Relaxed structures: Fm-3m RbCl(110) on P-3m1 SnS2(0001)

4 cells of RbCl(110) on 10 of SnS2(0001), with [001] along [1-100]; the film is strained by −1.2% and −3.2% in the plane and +1.3% along its normal. The learned potential PET-MAD placed the film on the substrate, for up to three pairs of terminations. DFT then relaxed up to 6 Å on each side of the interface, with the rest of the substrate held and the rest of the film rigid, and the same atoms of each slab alone.

The interface (32 Cl, 32 Rb, 80 S and 40 Sn atoms), relaxed in r2SCAN+rVV10:
184
Lattice="0 6.3461 0 -18.3198 0 0 0 0 53.76" pbc="T T F"
S -16.486 1.06 6.833
S -12.822 1.06 6.833
S -9.158 1.06 6.833
S -5.494 1.06 6.833
S -1.83 1.06 6.833
S -18.318 4.234 6.833
S -14.654 4.234 6.833
S -10.99 4.234 6.833
S -7.326 4.234 6.833
S -3.662 4.234 6.833
Sn -18.318 0.003 8.297
Sn -14.654 0.003 8.297
Sn -10.99 0.003 8.297
Sn -7.326 0.003 8.297
Sn -3.662 0.003 8.297
Sn -16.486 3.176 8.297
Sn -12.822 3.176 8.297
Sn -9.158 3.176 8.297
Sn -5.494 3.176 8.297
Sn -1.83 3.176 8.297
S -14.656 2.118 9.761
S -10.992 2.118 9.761
S -7.328 2.118 9.761
S -3.664 2.118 9.761
S 0 2.118 9.761
S -16.488 5.291 9.761
S -12.824 5.291 9.761
S -9.16 5.291 9.761
S -5.496 5.291 9.761
S -1.832 5.291 9.761
S -16.488 1.058 12.758
S -12.824 1.058 12.758
S -9.16 1.058 12.758
S -5.496 1.058 12.758
S -1.832 1.058 12.758
S -14.656 4.231 12.758
S -10.992 4.231 12.758
S -7.328 4.231 12.758
S -3.664 4.231 12.758
S 0 4.231 12.758
Sn -14.656 0 14.222
Sn -10.992 0 14.222
Sn -7.328 0 14.222
Sn -3.664 0 14.222
Sn 0 0 14.222
Sn -16.488 3.173 14.222
Sn -12.824 3.173 14.222
Sn -9.16 3.173 14.222
Sn -5.496 3.173 14.222
Sn -1.832 3.173 14.222
S -14.656 2.115 15.685
S -10.992 2.115 15.685
S -7.328 2.115 15.685
S -3.664 2.115 15.685
S 0 2.115 15.685
S -16.488 5.288 15.685
S -12.824 5.288 15.685
S -9.16 5.288 15.685
S -5.496 5.288 15.685
S -1.832 5.288 15.685
S -16.488 1.058 18.686
S -12.824 1.058 18.686
S -9.16 1.058 18.686
S -5.496 1.058 18.686
S -1.832 1.058 18.686
S -14.656 4.231 18.686
S -10.992 4.231 18.686
S -7.328 4.231 18.686
S -3.664 4.231 18.686
S 0 4.231 18.686
Sn -14.656 0 20.15
Sn -10.992 0 20.15
Sn -7.328 0 20.15
Sn -3.664 0 20.15
Sn 0 0 20.15
Sn -16.488 3.173 20.15
Sn -12.824 3.173 20.15
Sn -9.16 3.173 20.15
Sn -5.496 3.173 20.15
Sn -1.832 3.173 20.15
S -14.656 2.115 21.613
S -10.992 2.115 21.613
S -7.328 2.115 21.613
S -3.664 2.115 21.613
S 0 2.115 21.613
S -16.488 5.288 21.613
S -12.824 5.288 21.613
S -9.16 5.288 21.613
S -5.496 5.288 21.613
S -1.832 5.288 21.613
S -16.489 1.075 24.613
S -12.824 1.064 24.599
S -9.158 1.071 24.61
S -5.497 1.086 24.621
S -1.83 1.087 24.621
S -14.663 4.216 24.638
S -10.986 4.216 24.635
S -7.321 4.213 24.65
S -3.663 4.206 24.654
S -0.005 4.211 24.651
Sn -18.318 0.007 26.067
Sn -14.654 0.002 26.063
Sn -10.993 0.001 26.06
Sn -7.329 0.006 26.068
Sn -3.664 0.009 26.061
Sn -16.491 3.167 26.119
Sn -12.824 3.166 26.093
Sn -9.156 3.167 26.111
Sn -5.493 3.17 26.137
Sn -1.833 3.169 26.139
S -14.645 2.088 27.548
S -10.999 2.087 27.543
S -12.825 5.293 27.55
S -5.485 5.316 27.543
S -1.839 5.319 27.539
S -18.311 2.094 27.582
S -7.338 2.093 27.574
S -3.664 2.096 27.592
S -16.496 5.305 27.55
S -9.153 5.302 27.55
Rb -15.229 0.489 30.624
Rb -10.643 0.486 30.623
Rb -6.065 0.519 30.629
Rb -1.488 0.523 30.63
Cl -15.229 3.675 30.612
Cl -10.641 3.677 30.613
Cl -6.064 3.681 30.615
Cl -1.485 3.679 30.616
Cl -17.515 0.508 32.877
Cl -12.936 0.5 32.873
Cl -8.357 0.507 32.876
Cl -3.776 0.514 32.879
Rb -17.515 3.681 32.874
Rb -12.936 3.673 32.87
Rb -8.355 3.68 32.873
Rb -3.775 3.687 32.874
Rb -15.225 0.508 35.243
Rb -10.645 0.508 35.243
Rb -6.066 0.508 35.243
Rb -1.486 0.508 35.243
Cl -15.225 3.681 35.243
Cl -10.645 3.681 35.243
Cl -6.066 3.681 35.243
Cl -1.486 3.681 35.243
Cl -17.515 0.508 37.592
Cl -12.935 0.508 37.592
Cl -8.355 0.508 37.592
Cl -3.776 0.508 37.592
Rb -17.515 3.681 37.592
Rb -12.935 3.681 37.592
Rb -8.355 3.681 37.592
Rb -3.776 3.681 37.592
Rb -15.225 0.508 39.94
Rb -10.645 0.508 39.94
Rb -6.066 0.508 39.94
Rb -1.486 0.508 39.94
Cl -15.225 3.681 39.94
Cl -10.645 3.681 39.94
Cl -6.066 3.681 39.94
Cl -1.486 3.681 39.94
Cl -17.515 0.508 42.288
Cl -12.935 0.508 42.288
Cl -8.355 0.508 42.288
Cl -3.776 0.508 42.288
Rb -17.515 3.681 42.288
Rb -12.935 3.681 42.288
Rb -8.355 3.681 42.288
Rb -3.776 3.681 42.288
Rb -15.219 0.512 44.655
Rb -10.639 0.512 44.655
Rb -6.06 0.512 44.655
Rb -1.48 0.512 44.655
Cl -15.229 3.687 44.685
Cl -10.649 3.687 44.685
Cl -6.069 3.687 44.685
Cl -1.49 3.687 44.685
Cl -17.506 0.507 46.922
Cl -12.926 0.507 46.922
Cl -8.346 0.507 46.922
Cl -3.766 0.507 46.922
Rb -17.521 3.681 46.921
Rb -12.941 3.681 46.921
Rb -8.361 3.681 46.921
Rb -3.781 3.681 46.921

The strained slab of Fm-3m RbCl(110) alone (32 Cl and 32 Rb atoms), relaxed in r2SCAN+rVV10:
64
Lattice="0 6.3461 0 -18.3198 0 0 0 0 30.24" pbc="T T F"
Rb -15.232 0.516 6.971
Rb -10.645 0.511 6.962
Rb -6.052 0.52 6.983
Rb -1.495 0.508 6.975
Cl -15.221 3.69 6.958
Cl -10.639 3.683 6.962
Cl -6.058 3.692 6.964
Cl -1.481 3.681 6.963
Cl -17.518 0.524 9.209
Cl -12.936 0.511 9.205
Cl -8.354 0.507 9.206
Cl -3.773 0.508 9.222
Rb -17.509 3.696 9.233
Rb -12.937 3.686 9.227
Rb -8.353 3.681 9.231
Rb -3.777 3.681 9.228
Rb -15.227 0.51 11.604
Rb -10.647 0.51 11.604
Rb -6.067 0.51 11.604
Rb -1.487 0.51 11.604
Cl -15.227 3.683 11.604
Cl -10.647 3.683 11.604
Cl -6.067 3.683 11.604
Cl -1.487 3.683 11.604
Cl -17.517 0.51 13.951
Cl -12.937 0.51 13.951
Cl -8.357 0.51 13.951
Cl -3.777 0.51 13.951
Rb -17.517 3.683 13.951
Rb -12.937 3.683 13.951
Rb -8.357 3.683 13.951
Rb -3.777 3.683 13.951
Rb -15.227 0.51 16.3
Rb -10.647 0.51 16.3
Rb -6.067 0.51 16.3
Rb -1.487 0.51 16.3
Cl -15.227 3.683 16.3
Cl -10.647 3.683 16.3
Cl -6.067 3.683 16.3
Cl -1.487 3.683 16.3
Cl -17.517 0.51 18.648
Cl -12.937 0.51 18.648
Cl -8.357 0.51 18.648
Cl -3.777 0.51 18.648
Rb -17.517 3.683 18.648
Rb -12.937 3.683 18.648
Rb -8.357 3.683 18.648
Rb -3.777 3.683 18.648
Rb -15.221 0.514 21.015
Rb -10.641 0.514 21.015
Rb -6.061 0.514 21.015
Rb -1.481 0.514 21.015
Cl -15.231 3.688 21.045
Cl -10.651 3.688 21.045
Cl -6.071 3.688 21.045
Cl -1.491 3.688 21.045
Cl -17.507 0.509 23.282
Cl -12.927 0.509 23.282
Cl -8.347 0.509 23.282
Cl -3.767 0.509 23.282
Rb -17.523 3.683 23.281
Rb -12.943 3.683 23.281
Rb -8.363 3.683 23.281
Rb -3.783 3.683 23.281
